Relaxed structures from a DFT study of one Ar atom in organosilicate glass (SiCOH) with two methyl groups to three Si (modelled as Si27C18O45H54)

They can include metastable forms, forms that only their symmetry keeps from distorting, and reference structures, such as a clean host or a free molecule. Many lattices were held, and may come from another functional. Learned potentials proposed many of the starting structures, and made any amorphous part.

A cell of the film (18 C, 54 H, 45 O and 27 Si atoms), relaxed in r2SCAN+rVV10:
144
Lattice="12.2926 -0.1886 -0.4651 -0.1906 12.2777 -0.1508 -0.4662 -0.141 12.1896" pbc="T T T"
O 9.95 8.086 -0.412
Si 6.29 10.071 -0.18
O 11.002 10.497 -0.243
O 10.483 2.597 -0.111
Si 2.237 11.371 -0.103
Si 5.078 0.511 0.135
O 0.791 2.366 0.162
Si 3.588 8.623 0.183
H 8.782 12.075 0.243
H 9.006 5.229 0.263
O 5.151 9.05 0.323
H 10.764 5.307 0.365
O 3.612 0.04 0.628
O 5.524 3.648 0.648
Si 11.805 2.087 0.695
O 8.011 2.699 0.784
C 9.839 5.593 0.874
Si 11.847 11.255 0.899
Si 9.705 7.404 1.046
O 11.603 0.525 1.099
O 7.309 10.265 1.067
O 1.128 11.292 1.055
O 5.913 1.157 1.371
Si 6.547 2.668 1.457
O 8.215 7.829 1.573
O 2.96 8.329 1.641
H 9.798 5.072 1.831
O 10.785 8.044 2.113
C 12.101 3.074 2.218
Si 7.785 9.25 2.241
O 11.571 10.588 2.343
H 0.006 4.315 2.458
H 11.237 3.031 2.89
H 7.567 0.113 3.033
H 2.603 0.557 2.953
O 6.656 3.114 2.994
Si 10.674 9.414 3.014
O 9.105 9.868 2.958
H 3.588 3.286 3.062
H 0.675 2.862 3.22
Si 3.015 8.316 3.265
O 6.618 9.067 3.319
H 4.159 4.921 3.443
H 0.682 7.528 3.49
H 1.857 6.21 3.59
O 4.431 7.651 3.716
C 4.048 3.906 3.841
H 9.028 4.492 3.846
O 2.9 9.838 3.825
C 1.659 7.245 3.892
C 2.38 0.35 4.004
H 1.316 0.104 4.091
C 7.737 0.176 4.112
H 8.355 1.06 4.307
Si 5.697 3.247 4.323
Si 5.887 8.019 4.328
O 4.822 11.578 4.284
H 8.115 11.573 4.265
O 6.782 6.662 4.363
H 9.736 5.962 4.54
Si 3.236 11.27 4.513
H 2.575 1.256 4.588
H 3.363 3.945 4.693
C 11.232 9.187 4.748
C 9.117 5.086 4.761
Si 6.162 0.278 5.045
O 5.566 1.8 5.042
H 1.608 7.265 4.986
H 10.751 8.33 5.228
Si 7.433 5.547 5.348
H 0.024 9.239 5.261
H 10.981 10.083 5.326
O 6.469 4.237 5.35
H 9.639 4.476 5.505
C 5.71 8.745 6.001
H 5.049 9.613 5.975
O 2.978 11.151 6.114
H 6.674 9.065 6.403
O 6.453 -0.15 6.588
H 8.314 2.26 6.629
H 4.353 5.163 6.714
H 5.291 8.013 6.7
O 7.469 6.141 6.85
H 3.449 3.82 7.441
H 11.584 0.607 7.526
C 8.745 2.124 7.626
H 9.232 1.144 7.653
C 3.959 4.766 7.653
Si 3.012 11.094 7.728
H 9.515 2.889 7.77
H 3.092 8.66 7.925
H 1.419 9.236 7.867
H 3.216 5.472 8.041
H 11.369 11.235 8.021
Si 6.041 11.811 7.999
C 2.413 9.443 8.28
O 4.523 11.345 8.274
O 2.263 0.02 8.446
C 11.746 0.007 8.427
O 6.367 3.397 8.413
Si 7.5 6.464 8.437
H 9.888 5.96 8.532
O 7.064 10.645 8.455
O 7.484 8.074 8.601
Si 7.404 2.249 8.885
Si 5.299 4.52 8.887
O 6.587 0.849 9.018
O 6.131 5.902 9.126
H 10.998 0.302 9.171
C 9.028 5.755 9.18
H 8.953 4.674 9.315
H 11.373 7.752 9.323
H 2.35 9.375 9.37
Si 7.535 9.45 9.423
Si 1.155 0.448 9.545
H 0.752 5.006 9.819
O 1.387 2.011 9.936
H 11.526 4.071 9.889
O 9.064 9.726 9.878
C 11.646 8.537 10.037
H -0.139 9.526 9.959
H 9.233 6.192 10.161
O 4.641 4.06 10.295
O 7.995 2.648 10.359
H 3.6 7.18 10.368
C 0.251 4.52 10.662
O 6.575 9.336 10.719
O 1.142 11.817 10.731
H 1.952 6.854 10.94
Si 10.163 9.152 10.927
H 9.205 -0.19 10.969
H 7.457 -0.12 11.167
O 4.448 1.548 11.21
Si 1.158 3.013 11.201
H 0.074 8.304 11.21
C 2.982 7.032 11.26
Si 4.183 3.139 11.515
H 0.176 5.249 11.477
C 8.404 0.166 11.624
O 5.19 11.362 11.581
O 2.331 9.76 11.737
Si 8.487 1.981 11.767
O 2.618 3.392 11.822
H 3.341 6.13 11.765

A cell of the film with one added Ar (1 Ar, 18 C, 54 H, 45 O and 27 Si atoms), relaxed in r2SCAN+rVV10:
145
Lattice="12.0639 -0.3809 0.3076 -0.384 12.4813 -0.1706 0.303 -0.1637 11.7878" pbc="T T T"
H 4.96 11.099 0.197
Si 6.745 0.664 0.323
O 5.475 1.668 0.282
Si 3.962 2.248 0.293
H 10.926 2.475 0.289
C 11.898 2.971 0.345
H 6.691 10.716 0.284
H 0.506 2.693 0.6
Si 7.498 5.062 0.638
O 8.857 8.975 0.594
C 5.919 11.421 0.613
O 11.63 11.808 0.641
O 2.939 1.098 0.822
O 2.27 8.031 0.843
O 0.249 9.699 0.895
O 1.235 5.601 0.979
Si 11.792 4.633 1.126
O 8.085 6.493 1.088
O 8.41 3.824 1.197
O 6.041 4.9 1.32
O 7.813 1.217 1.419
O 3.874 3.427 1.407
Si 0.054 11.184 1.51
O 3.735 6.046 1.632
Si 2.245 6.648 1.67
H 5.859 11.328 1.702
Si 8.541 7.892 1.776
Si 4.6 4.737 1.99
O 1.476 11.697 2.097
Si 8.342 2.525 2.164
H 10.868 7.352 2.308
Si 2.603 0.662 2.362
O 11.108 4.591 2.606
O 7.283 8.539 2.609
O 9.847 2.276 2.743
C 9.977 7.624 2.877
O 1.563 1.738 3.013
O 11.023 10.794 2.994
H 4.862 1.321 3.101
H 4.235 12.05 3.099
O 1.79 6.894 3.198
C 4.138 0.546 3.378
H 10.21 8.539 3.425
O 7.391 2.826 3.454
Si 10.573 3.457 3.621
O 4.72 4.575 3.605
H 9.784 6.826 3.599
O 5.731 6.938 4.005
H 8.934 0.039 4.092
Si 6.633 8.284 4.06
H 8.286 10.793 4.184
H 3.91 0.693 4.436
Si 0.7 1.95 4.381
O 3.01 8.942 4.37
O 11.783 2.849 4.476
Si 1.857 7.8 4.521
O 5.625 9.495 4.473
Si 10.64 11.375 4.47
O 9.42 4.057 4.612
C 8.831 11.669 4.55
Si 5.503 5.493 4.685
Si 7.87 3.559 4.838
O 0.417 8.469 4.751
O 11.86 0.251 4.951
O 6.932 4.858 5.073
O 7.812 8.112 5.14
Si 4.239 9.424 5.337
H 2.478 3.11 5.605
O 11.112 10.29 5.577
H 2.939 11.466 5.627
H 8.508 11.854 5.579
C 1.776 2.301 5.833
O 2.264 6.88 5.81
O 4.617 5.649 6.03
H 4.647 11.78 5.979
H 2.351 1.422 6.142
Si 11.523 8.833 6.142
C 3.837 11.056 6.098
H 6.715 1.894 6.175
H 8.466 1.681 6.337
C 7.669 2.426 6.271
O 10.185 7.924 6.31
O 4.399 8.263 6.494
Si 8.589 8.086 6.564
H 1.165 2.615 6.687
Si 3.657 6.806 6.669
H 7.635 2.996 7.204
H 8.3 5.745 7.213
H 3.637 10.937 7.167
O 8.332 9.538 7.258
H 1.188 10.14 7.28
C 0.37 9.423 7.422
C 8.008 6.712 7.633
H 6.918 6.714 7.743
H 0.807 8.481 7.768
H 5.784 11.196 8.082
H 12.047 6.031 8.287
C 3.374 6.418 8.437
H 0.232 -0.02 8.524
H 9.12 2.394 8.532
H 2.993 5.399 8.549
H 11.793 9.425 8.529
H 5.593 9.492 8.523
H 10.764 1.749 8.643
H 8.457 6.805 8.627
Si 7.931 10.221 8.668
O 8.694 11.667 8.712
C 6.11 10.422 8.784
H 2.661 7.103 8.907
H 10.924 4.846 8.954
H 0.585 5.109 9.014
H 4.318 6.481 8.99
C 9.844 1.937 9.207
C 11.823 5.432 9.175
H 1.266 12.086 9.348
C 0.676 0.098 9.52
H 0.848 1.165 9.695
H 3.745 1.863 9.686
H 2.064 10.166 9.751
H 5.797 10.725 9.785
O 8.457 9.278 9.892
Si 9.209 0.392 9.974
H 10.074 2.66 9.997
H 4.54 3.406 10.041
H 8.666 4.865 10.132
H 7.004 5.461 10.162
H 7.328 3.723 10.347
C 3.8 2.685 10.407
H 2.827 3.185 10.436
O 10.262 7.425 10.424
H 3.545 9.432 10.372
O 7.745 0.617 10.643
C 7.686 4.728 10.6
Si 11.552 6.462 10.677
O 0.777 7.777 10.697
C 2.609 9.917 10.666
O 10.866 9.976 10.687
H 0.527 3.285 10.806
Si 9.687 8.876 10.859
Si 11.237 11.542 10.968
O 10.234 -0.085 11.154
H 2.854 10.847 11.191
Ar 5.739 7.826 11.347
Si 1.6 8.767 11.692
O 11.255 5.505 11.967

A cell of the film with one added Ar (1 Ar, 18 C, 54 H, 45 O and 27 Si atoms), relaxed in r2SCAN+rVV10:
145
Lattice="12.0639 -0.3809 0.3076 -0.384 12.4813 -0.1706 0.303 -0.1637 11.7878" pbc="T T T"
C 0.146 3.502 0.059
Si 4.006 2.178 0.394
O 9.046 8.746 0.496
O 11.487 11.866 0.527
Si 7.517 5.019 0.563
Si 6.607 0.383 0.671
H 0.657 2.824 0.749
O 5.413 1.477 0.803
Si -0.122 5.168 0.785
O 2.353 8.277 0.839
H 6.572 10.479 0.836
H 4.837 10.831 0.765
O 8.205 3.57 0.892
O 0.192 9.797 0.862
O 2.795 1.293 1.014
O 3.925 3.647 1.078
O 8.434 6.229 1.105
C 5.8 11.197 1.138
O 1.279 5.878 1.168
O 6.117 5.075 1.364
Si -0.125 11.279 1.442
O 7.88 0.981 1.498
O 3.815 6.237 1.589
Si 2.365 6.924 1.722
Si 8.765 7.697 1.714
Si 4.616 4.865 1.872
Si 8.28 2.431 2.045
O 1.221 11.856 2.13
H 5.769 11.171 2.231
O 11.049 4.722 2.45
H 11.11 7.403 2.378
Si 2.362 0.798 2.502
O 7.424 8.272 2.462
O 9.802 2.395 2.623
C 10.168 7.622 2.883
O 10.77 10.869 2.857
O 1.327 1.888 3.129
H 4.058 12.253 3.116
O 7.306 2.807 3.299
O 2.063 7.275 3.266
H 10.283 8.589 3.374
Si 10.436 3.648 3.469
O 4.611 4.54 3.472
C 3.797 0.586 3.626
H 10.004 6.859 3.647
H 4.396 1.502 3.696
Si 6.758 8.095 3.915
H 8.503 -0.2 3.991
O 5.908 6.726 3.965
H 8.111 10.54 4.084
O 5.723 9.315 4.185
O 9.204 4.316 4.311
Si 10.358 11.46 4.323
Si 0.319 2.081 4.394
C 8.529 11.481 4.446
O 11.562 3.086 4.472
H 3.435 0.335 4.628
Si 5.405 5.353 4.631
Si 1.958 8.168 4.597
O 3.075 9.362 4.584
O 11.324 0.476 4.716
Si 7.821 3.499 4.691
O 0.474 8.77 4.719
O 7.922 8.06 5.025
O 6.667 4.514 5.189
Si 4.544 9.503 5.295
H 4.855 11.924 5.364
O 11.06 10.54 5.463
H 8.193 11.626 5.477
H 9.082 1.679 5.727
O 4.434 5.655 5.885
O 2.29 7.226 5.893
C 1.212 2.217 5.995
C 8.212 2.284 6.004
H 1.938 3.035 5.96
Si 11.538 9.126 6.087
C 4.791 11.128 6.11
H 7.383 1.607 6.229
H 1.743 1.294 6.251
O 10.229 8.193 6.31
O 4.653 8.267 6.377
Si 8.62 8.059 6.488
Si 3.729 6.93 6.617
H 5.743 11.109 6.649
H 0.504 2.428 6.804
H 3.995 11.376 6.819
Ar 4.693 2.352 6.895
H 8.467 2.832 6.916
H 8.729 5.657 6.865
H 1.214 10.492 7.18
O 8.03 9.367 7.267
C 0.397 9.779 7.348
C 8.289 6.503 7.401
H 7.22 6.306 7.528
H 0.84 8.843 7.705
H 0.445 6.481 7.88
C 3.577 6.566 8.407
H 8.755 6.563 8.389
H 11.826 9.787 8.453
H 3.168 5.563 8.567
H 5.392 9.116 8.609
H 11.934 -0.208 8.749
H 9.902 1.808 8.65
C 0.136 5.887 8.746
Si 7.704 9.954 8.743
H 11.302 4.946 8.765
O 8.289 11.483 8.77
H 8.195 2.223 8.899
H 4.569 6.593 8.873
H 2.935 7.282 8.93
H 0.925 5.159 8.957
H 5.409 10.851 8.967
C 5.911 9.901 9.167
H 1.368 -0.065 9.358
C 0.34 0.301 9.423
C 9.088 1.821 9.383
H 0.387 1.374 9.641
H 4.212 1.116 9.909
H 4.924 2.732 9.918
O 8.474 9.043 9.851
H 1.929 10.594 9.908
H 8.515 4.937 10.003
Si 8.762 0.159 10.088
H 3.17 2.539 10.064
H 9.362 2.501 10.197
H 6.91 4.209 10.156
O 10.472 7.402 10.195
H 5.814 9.693 10.237
H 7.112 5.968 10.296
H 3.46 9.801 10.29
C 4.135 2.113 10.355
C 7.564 5 10.539
Si 11.804 6.528 10.531
O 0.941 7.928 10.634
O 10.834 9.98 10.569
Si 9.782 8.758 10.744
C 2.556 10.233 10.729
O 7.345 0.149 10.889
H 1.057 3.418 10.939
Si 11.04 11.569 10.882
O 9.952 -0.226 11.135
H 2.845 11.091 11.346
Si 1.634 8.961 11.684
O 11.476 5.573 11.806
H 11.553 2.502 11.886

A cell of the film with one added Ar (1 Ar, 18 C, 54 H, 45 O and 27 Si atoms), relaxed in r2SCAN+rVV10:
145
Lattice="12.0639 -0.3809 0.3076 -0.384 12.4813 -0.1706 0.303 -0.1637 11.7878" pbc="T T T"
Si 6.669 0.729 0.157
Si 3.939 2.345 0.318
C 11.824 2.944 0.292
H 6.676 10.817 0.315
C 5.809 11.484 0.393
H 0.41 2.646 0.549
Si 7.455 5.131 0.698
O 8.894 9.021 0.681
O 11.635 11.812 0.678
O 2.948 1.154 0.818
O 2.247 7.936 0.841
O 0.3 9.694 0.866
O 1.2 5.517 0.982
O 8.359 3.836 1.134
Si 11.742 4.596 1.094
O 8.154 6.525 1.093
O 7.634 1.27 1.353
H 5.451 11.421 1.424
Si 0.112 11.167 1.507
O 4.082 3.326 1.607
O 6.094 5.027 1.563
O 3.692 5.939 1.659
Si 2.211 6.561 1.68
Si 8.591 7.902 1.834
Si 8.242 2.541 2.104
Si 4.638 4.732 2.148
O 1.547 11.687 2.054
Si 2.636 0.668 2.349
H 10.925 7.364 2.324
O 11.044 4.539 2.566
O 9.741 2.242 2.68
O 7.327 8.497 2.694
C 10.039 7.609 2.913
H 4.955 1.228 3.01
O 1.569 1.704 3.017
O 11.122 10.738 3.024
O 1.752 6.819 3.205
H 4.19 12.011 3.2
C 4.174 0.548 3.366
O 7.313 2.865 3.403
H 10.272 8.502 3.494
Si 10.506 3.394 3.567
H 9.86 6.782 3.606
O 4.672 4.629 3.768
H 8.366 10.739 4.047
H 9 -0.002 4.064
O 5.859 6.893 4.181
Si 6.725 8.259 4.169
O 3.125 8.811 4.309
H 3.966 0.831 4.403
Si 0.686 1.921 4.37
O 11.713 2.76 4.404
Si 1.914 7.738 4.512
Si 10.689 11.318 4.484
C 8.876 11.6 4.492
O 9.379 4.003 4.582
O 5.702 9.456 4.582
Si 7.847 3.462 4.832
O 0.527 8.502 4.764
Si 5.533 5.466 4.852
O 11.903 0.194 4.987
O 6.903 4.713 5.24
O 7.94 8.144 5.215
Si 4.259 9.379 5.343
H 2.841 11.365 5.531
H 8.494 11.727 5.509
H 2.404 3.196 5.569
O 11.121 10.237 5.609
C 1.739 2.36 5.814
O 2.297 6.821 5.81
H 4.535 11.787 5.819
H 6.914 1.508 5.939
C 3.77 11.03 6.004
H 2.356 1.515 6.137
C 7.756 2.178 6.144
H 8.663 1.569 6.193
O 4.666 5.664 6.202
Si 11.607 8.802 6.169
O 10.321 7.818 6.333
Si 8.736 8.029 6.623
O 4.353 8.28 6.566
H 1.115 2.661 6.663
Si 3.641 6.812 6.749
H 7.585 2.635 7.122
H 3.605 10.973 7.084
H 8.406 5.686 7.255
H 1.241 10.152 7.324
O 8.577 9.466 7.364
C 0.436 9.419 7.455
H 5.984 10.943 7.618
H 7.012 6.662 7.733
C 8.106 6.656 7.662
H 0.884 8.485 7.809
Ar 5.076 1.257 8.299
H 11.906 6.088 8.258
H 9.254 2.337 8.382
C 3.278 6.465 8.51
H 5.696 9.461 8.533
H 0.308 -0.04 8.558
H 2.924 5.437 8.633
H 11.838 9.408 8.552
C 6.208 10.428 8.557
H 10.906 1.78 8.68
H 8.518 6.753 8.671
Si 8.028 10.223 8.679
O 8.79 11.669 8.711
H 0.488 5.148 8.939
H 2.523 7.137 8.926
H 10.813 4.896 8.957
C 9.93 1.952 9.146
C 11.723 5.476 9.146
H 4.192 6.571 9.107
H 5.794 11.026 9.371
H 1.314 12.035 9.411
C 0.737 0.075 9.56
H 0.935 1.138 9.73
H 2.203 10.086 9.74
Si 9.282 0.426 9.939
H 3.072 2.454 9.947
H 10.053 2.725 9.912
O 8.412 9.348 10.006
H 8.379 4.952 10.119
H 4.339 3.671 10.159
H 6.77 5.646 10.337
H 7.003 3.883 10.43
H 3.637 9.308 10.42
O 10.228 7.467 10.468
O 7.802 0.686 10.552
C 3.553 3.111 10.676
C 7.445 4.855 10.68
Si 11.511 6.482 10.673
O 0.761 7.769 10.678
C 2.704 9.821 10.676
O 10.858 10.005 10.716
H 0.47 3.257 10.759
Si 9.673 8.92 10.928
H 2.812 3.827 11.043
Si 11.259 11.562 10.995
O 10.278 -0.027 11.155
H 2.957 10.743 11.21
H 5.325 10.932 11.53
Si 1.627 8.714 11.681
O 5.701 1.561 11.762
H 11.145 2.309 12.008
O 11.241 5.505 11.952

A cell of the film with one added Ar (1 Ar, 18 C, 54 H, 45 O and 27 Si atoms), relaxed in r2SCAN+rVV10:
145
Lattice="12.0639 -0.3809 0.3076 -0.384 12.4813 -0.1706 0.303 -0.1637 11.7878" pbc="T T T"
Si 1.264 8.843 0.014
C 5.723 11.473 0.107
Si 3.971 2.355 0.192
H 6.61 10.845 0.249
C 11.696 2.962 0.342
O 10.787 5.668 0.28
H 0.234 2.628 0.609
O 3.006 1.162 0.734
Si 7.398 5.23 0.72
O 8.925 9.04 0.721
O 11.476 11.81 0.763
O 0.237 9.72 0.928
O 2.137 7.902 1.008
H 5.159 11.451 1.045
O 8.178 3.841 1.095
O 7.419 1.275 1.176
Si 11.547 4.572 1.219
O 0.966 5.532 1.216
O 8.206 6.543 1.171
O 4.337 3.246 1.509
O 3.517 5.753 1.536
O 6.036 5.252 1.589
Si 0.064 11.198 1.56
Si 2.115 6.494 1.788
Si 8.638 7.932 1.888
Si 8.036 2.496 1.991
O 1.533 11.737 1.977
Si 4.616 4.721 2.091
Si 2.688 0.682 2.263
H 10.975 7.392 2.354
O 9.523 2.11 2.536
O 10.783 4.415 2.655
O 7.38 8.538 2.745
O 1.679 1.786 2.917
H 4.996 1.178 3.015
C 10.097 7.64 2.954
H 4.218 11.937 3.058
O 11.177 10.778 3.165
C 4.205 0.474 3.291
O 7.112 2.777 3.305
O 1.902 6.74 3.367
Si 10.305 3.143 3.535
H 10.343 8.529 3.536
H 9.917 6.81 3.644
O 4.593 4.677 3.717
O 11.547 2.424 4.227
O 5.815 6.948 4.157
Si 6.76 8.264 4.204
H 9.332 0.232 4.281
H 3.961 0.664 4.34
Si 0.811 1.954 4.286
O 3.23 8.816 4.389
Si 2.018 7.751 4.608
O 9.216 3.581 4.67
O 5.797 9.494 4.67
H 8.516 11.108 4.726
Si 10.943 11.389 4.659
O 0.337 0.486 4.796
Si 7.603 3.307 4.776
Si 5.5 5.498 4.785
O 0.628 8.53 4.789
C 9.207 11.95 4.851
O 6.884 4.729 5.079
H 2.207 3.737 5.236
O 7.968 8.041 5.24
Si 4.353 9.4 5.429
C 1.804 2.783 5.592
H 2.886 11.35 5.611
O 11.264 10.253 5.758
H 2.648 2.15 5.887
Ar 11.665 5.031 5.914
H 4.572 11.82 5.891
H 9.448 -0.13 6.03
H 7.596 1.143 5.981
H 6.029 1.965 6.019
O 2.359 6.895 5.955
C 7.113 2.117 6.088
C 3.826 11.044 6.084
O 4.699 5.669 6.181
Si 11.705 8.774 6.229
O 10.399 7.813 6.291
H 1.202 2.978 6.486
Si 8.813 7.907 6.617
O 4.472 8.29 6.643
Si 3.745 6.83 6.823
H 7.321 2.511 7.088
H 8.659 5.513 7.076
H 3.666 10.994 7.165
O 8.598 9.286 7.436
H 6.131 10.76 7.398
C 0.509 9.29 7.54
H 1.326 10.016 7.452
C 8.314 6.425 7.574
H 7.229 6.35 7.696
H 0.942 8.338 7.858
H 9.397 2.07 7.994
H 12.004 6.041 8.434
C 6.254 10.461 8.444
H 11.023 1.659 8.555
C 3.424 6.445 8.584
H 8.772 6.477 8.566
H 11.903 9.259 8.64
H 5.642 9.569 8.605
O 8.866 11.564 8.648
H 0.513 -0.113 8.655
H 3.007 5.437 8.678
Si 8.047 10.151 8.675
C 9.992 1.836 8.881
H 10.863 4.84 9.029
H 2.714 7.146 9.033
H 5.874 11.276 9.062
H 0.511 5.105 9.158
H 4.351 6.478 9.167
C 11.749 5.424 9.298
H 9.993 2.716 9.534
C 0.836 0.041 9.691
H 1.41 12.015 9.661
Si 9.329 0.385 9.795
H 1.007 1.112 9.845
H 2.213 9.998 9.845
H 3.083 2.601 9.865
H 8.327 4.985 10.149
O 8.369 9.343 10.062
H 4.227 3.898 10.241
O 7.839 0.692 10.361
H 6.781 4.179 10.42
H 6.872 5.959 10.37
O 10.197 7.462 10.496
H 3.605 9.156 10.542
C 3.487 3.217 10.675
C 7.385 5.05 10.7
O 10.833 10.009 10.708
H 0.417 3.321 10.849
Si 11.445 6.453 10.788
O 0.699 7.72 10.821
C 2.698 9.719 10.786
Si 9.655 8.922 10.955
Si 11.238 11.561 11.022
O 10.287 0.008 11.064
H 2.68 3.824 11.096
H 5.407 10.85 11.123
H 2.997 10.631 11.312
O 5.633 1.533 11.387
Si 6.899 0.556 11.68
H 11.022 2.341 11.96

A cell of the film with one added Ar (1 Ar, 18 C, 54 H, 45 O and 27 Si atoms), relaxed in r2SCAN+rVV10:
145
Lattice="12.0639 -0.3809 0.3076 -0.384 12.4813 -0.1706 0.303 -0.1637 11.7878" pbc="T T T"
C -0.069 3.381 -0.039
Si 3.974 2.253 0.376
Si 6.673 0.529 0.512
O 5.452 1.596 0.488
H 0.608 2.724 0.518
H 4.847 10.998 0.481
O 8.933 8.905 0.624
H 6.571 10.596 0.588
O 11.667 11.846 0.622
Si 7.495 5.065 0.652
O 2.313 8.083 0.826
O 2.869 1.197 0.929
O 1.313 5.644 0.943
O 0.293 9.75 0.913
C 5.808 11.324 0.891
Si 11.882 4.665 1.036
O 8.312 3.704 1.054
O 8.267 6.389 1.145
O 3.904 3.528 1.376
O 6.083 5.006 1.432
O 7.825 1.103 1.511
Si 0.051 11.233 1.518
O 3.768 6.13 1.73
Si 2.272 6.713 1.676
Si 8.656 7.818 1.811
Si 4.622 4.801 2.043
H 5.743 11.27 1.982
Si 8.313 2.492 2.133
O 1.432 11.773 2.179
H 10.999 7.362 2.35
Si 2.51 0.762 2.461
O 11.15 4.636 2.487
O 7.364 8.411 2.628
O 9.835 2.346 2.7
C 10.101 7.623 2.914
O 10.967 10.832 2.95
O 1.421 1.808 3.076
O 1.733 6.976 3.177
H 4.193 12.275 3.227
H 4.69 1.56 3.269
O 7.366 2.854 3.411
H 10.308 8.558 3.436
C 4.021 0.728 3.516
Si 10.538 3.577 3.527
O 4.709 4.556 3.649
H 9.929 6.839 3.655
H 8.735 -0.103 3.99
H 8.234 10.63 3.997
O 5.89 6.819 4.118
Si 6.737 8.196 4.095
O 3.082 8.943 4.336
Si 0.497 2.016 4.404
O 9.348 4.282 4.399
Si 10.508 11.403 4.407
C 8.678 11.53 4.43
O 11.674 2.982 4.493
Si 1.87 7.868 4.507
O 5.706 9.402 4.455
H 3.763 0.837 4.572
Si 7.928 3.54 4.789
Si 5.504 5.401 4.779
O 0.475 8.621 4.756
O 11.566 0.369 4.872
O 7.934 8.12 5.164
O 6.836 4.632 5.271
Si 4.316 9.396 5.309
H 8.289 11.646 5.446
O 11.078 10.393 5.543
H 3.095 11.491 5.575
H 2.223 3.062 5.79
O 2.248 6.932 5.795
H 9.144 1.716 5.871
C 1.497 2.254 5.93
H 4.81 11.741 5.942
C 8.256 2.312 6.108
O 4.556 5.625 6.067
Si 11.571 8.975 6.146
C 3.972 11.047 6.054
H 2.039 1.347 6.218
H 7.421 1.629 6.276
O 10.28 8.017 6.382
O 4.423 8.249 6.485
Si 8.673 8.099 6.606
Si 3.629 6.824 6.672
H 0.843 2.529 6.766
H 8.457 2.847 7.04
Ar 4.867 2.433 7.05
H 3.756 10.938 7.121
H 8.483 5.728 7.158
H 1.225 10.38 7.243
O 8.322 9.518 7.326
C 0.442 9.63 7.401
C 8.146 6.663 7.617
H 7.057 6.608 7.723
H 0.924 8.706 7.74
H 0.07 6.534 7.89
H 5.721 11.209 8.296
C 3.339 6.478 8.448
H 5.57 9.457 8.517
H 11.861 9.601 8.519
H 2.978 5.454 8.59
H 8.59 6.738 8.613
H 10.319 1.955 8.713
Si 7.904 10.195 8.734
H 12.143 -0.308 8.829
H 10.992 4.976 8.848
O 8.645 11.655 8.787
H 8.629 2.441 8.949
H 0.652 5.194 8.892
H 2.619 7.162 8.904
C 6.079 10.357 8.88
H 4.286 6.571 8.993
C 11.906 5.538 9.074
H 1.169 12.17 9.256
C 9.497 1.991 9.434
C 0.575 0.171 9.494
H 0.745 1.235 9.687
H 3.839 1.686 9.785
H 2.094 10.31 9.802
H 5.794 10.525 9.922
H 4.649 3.241 10.028
O 8.441 9.263 9.963
Si 9.077 0.334 10.106
H 8.509 4.965 10.096
H 9.789 2.647 10.262
H 7.036 4.004 10.293
H 6.958 5.78 10.315
C 3.889 2.566 10.433
H 2.924 3.079 10.388
O 10.313 7.454 10.372
H 3.573 9.53 10.371
C 7.551 4.914 10.621
Si 11.63 6.524 10.604
H 0.607 3.308 10.722
O 0.823 7.868 10.669
C 2.647 10.014 10.699
O 10.862 10.002 10.706
O 7.609 0.358 10.802
Si 9.713 8.871 10.878
Si 11.209 11.574 10.981
O 10.189 -0.086 11.226
H 2.909 10.918 11.258
Si 1.64 8.836 11.693
O 11.357 5.523 11.859
H 11.322 2.345 12.018
